Relaxed crystal structures

Rb2Mg(TeO3)2 (R-3m), relaxed in r2SCAN+rVV10:
{"group": "R-3m", "cell": {"a": 5.811, "c": 19.507}, "sites": [["Rb", "6c", 0, 0, 0.1861], ["Mg", "3a", 0, 0, 0], ["Te", "6c", 0, 0, 0.3606], ["O", "18h", 0.1667, 0.8333, 0.5975]]}

Mg5TeO6(TeO3)2 (P3), relaxed in r2SCAN+rVV10:
{"group": "P3", "cell": {"a": 5.116, "c": 11.137}, "sites": [["Te", "1b", "1/3", "2/3", 0.113], ["Te", "1b", "1/3", "2/3", 0.4814], ["Te", "1c", "2/3", "1/3", 0.8839], ["Mg", "1a", 0, 0, 0.3026], ["Mg", "1c", "2/3", "1/3", 0.2746], ["Mg", "1c", "2/3", "1/3", 0.5253], ["Mg", "1a", 0, 0, 0.6843], ["Mg", "1b", "1/3", "2/3", 0.73], ["O", "3d", 0.3229, 0.9905, 0.1856], ["O", "3d", 0.3605, 0.3557, 0.3952], ["O", "3d", 0.3265, 0.9555, 0.5944], ["O", "3d", 0.3345, 0.3161, 0.8076]]}

Mg5O3(TeO3)2 (R32), relaxed in r2SCAN+rVV10:
{"group": "R32", "cell": {"a": 5.165, "c": 27.194}, "sites": [["Mg", "3a", 0, 0, 0], ["Mg", "6c", 0, 0, 0.3807], ["Mg", "6c", 0, 0, 0.2861], ["Te", "6c", 0, 0, 0.1219], ["O", "9d", 0.6253, 0, 0], ["O", "18f", 0.3173, 0.0002, 0.0893]]}

Mg5O3(TeO3)2 (P1), relaxed in r2SCAN+rVV10:
{"group": "P1", "cell": {"a": 5.218, "b": 5.241, "c": 9.005, "alpha": 101.44, "beta": 83.71, "gamma": 119.83}, "sites": [["Te", "1a", 0, 0, 0], ["Te", "1a", 0.6768, 0.2459, 0.7439], ["Mg", "1a", 0.3329, 0.7408, 0.2142], ["Mg", "1a", 0.6616, 0.3995, 0.2155], ["Mg", "1a", 0.3124, 0.1549, 0.4748], ["Mg", "1a", -0.0047, 0.4693, 0.4631], ["Mg", "1a", 0.6765, 0.8325, 0.4646], ["O", "1a", 0.3269, 0.0283, 0.0841], ["O", "1a", 0.0016, 0.3546, 0.0893], ["O", "1a", 0.6761, 0.7, 0.0871], ["O", "1a", 0.6373, 0.1147, 0.3539], ["O", "1a", -0.001, 0.7638, 0.3615], ["O", "1a", 0.3537, 0.4724, 0.3615], ["O", "1a", 0.9713, 0.2025, 0.6149], ["O", "1a", 0.6688, 0.5067, 0.6326], ["O", "1a", 0.3713, 0.9098, 0.634]]}

MgTeO3 (P1), relaxed in r2SCAN+rVV10:
{"group": "P1", "cell": {"a": 5.257, "b": 5.197, "c": 6.731, "alpha": 73.4, "beta": 100.86, "gamma": 120.51}, "sites": [["Te", "1a", 0, 0, 0], ["Te", "1a", 0.2943, 0.7907, 0.6293], ["Mg", "1a", 0.3536, 0.5564, 0.2984], ["Mg", "1a", 0.6968, 0.2455, 0.2963], ["O", "1a", 0.3326, 0.9593, 0.1202], ["O", "1a", 0.0042, 0.2744, 0.1317], ["O", "1a", 0.6821, 0.6364, 0.1278], ["O", "1a", 0.6145, 0.8302, 0.5131], ["O", "1a", 0.3705, 0.1788, 0.4757], ["O", "1a", 0.0333, 0.5076, 0.4729]]}

Mg5TeO6(TeO3)2 (R3), relaxed in r2SCAN+rVV10:
{"group": "R3", "cell": {"a": 5.071, "c": 33.503}, "sites": [["Te", "3a", 0, 0, 0], ["Te", "3a", 0, 0, 0.1285], ["Te", "3a", 0, 0, 0.8715], ["Mg", "3a", 0, 0, 0.3334], ["Mg", "3a", 0, 0, 0.4101], ["Mg", "3a", 0, 0, 0.2567], ["Mg", "3a", 0, 0, 0.7301], ["Mg", "3a", 0, 0, 0.603], ["O", "9b", 0.3053, 0.9799, 0.0334], ["O", "9b", 0.0199, 0.6945, 0.9667], ["O", "9b", 0.6756, 0.0136, 0.1043], ["O", "9b", -0.0134, 0.3244, 0.8957]]}

Mg5TeO6(TeO3)2 (R3), relaxed in r2SCAN+rVV10:
{"group": "R3", "cell": {"a": 5.119, "c": 33.151}, "sites": [["Te", "3a", 0, 0, 0.3712], ["Te", "3a", 0, 0, 0.495], ["Te", "3a", 0, 0, 0.9635], ["Mg", "3a", 0, 0, 0.1017], ["Mg", "3a", 0, 0, 0.7588], ["Mg", "3a", 0, 0, 0.843], ["Mg", "3a", 0, 0, 0.2296], ["Mg", "3a", 0, 0, 0.5785], ["O", "9b", 0.3226, 0.9903, 0.0623], ["O", "9b", 0.3606, 0.3559, 0.1327], ["O", "9b", 0.3266, 0.9555, 0.1996], ["O", "9b", 0.3344, 0.316, 0.2712]]}

Mg5TeO6(TeO3)2 (P1), relaxed in r2SCAN+rVV10:
{"group": "P1", "cell": {"a": 5.05, "b": 5.271, "c": 11.264, "alpha": 100.3, "beta": 83.3, "gamma": 118.58}, "sites": [["Te", "1a", 0, 0, 0], ["Te", "1a", 0.0001, 0.4577, 0.3895], ["Te", "1a", 0.6763, 0.2692, 0.7786], ["Mg", "1a", 0.3194, 0.7319, 0.1673], ["Mg", "1a", 0.6416, 0.3824, 0.176], ["Mg", "1a", 0.6865, 0.8308, 0.389], ["Mg", "1a", 0.0318, 0.8883, 0.6098], ["Mg", "1a", 0.3575, 0.5321, 0.6036], ["O", "1a", 0.323, 0.0309, 0.0787], ["O", "1a", -0.0077, 0.3474, 0.066], ["O", "1a", 0.6782, 0.7096, 0.0764], ["O", "1a", 0.3464, 0.4927, 0.2836], ["O", "1a", -0.0252, 0.7004, 0.2847], ["O", "1a", 0.697, 0.132, 0.2933], ["O", "1a", 0.7251, 0.5659, 0.495], ["O", "1a", 0.0106, 0.1975, 0.4857], ["O", "1a", 0.3042, 0.7726, 0.4937], ["O", "1a", 0.3568, 0.2451, 0.6998], ["O", "1a", 0.6826, 0.9264, 0.7027], ["O", "1a", 1.0079, 0.5706, 0.7121]]}
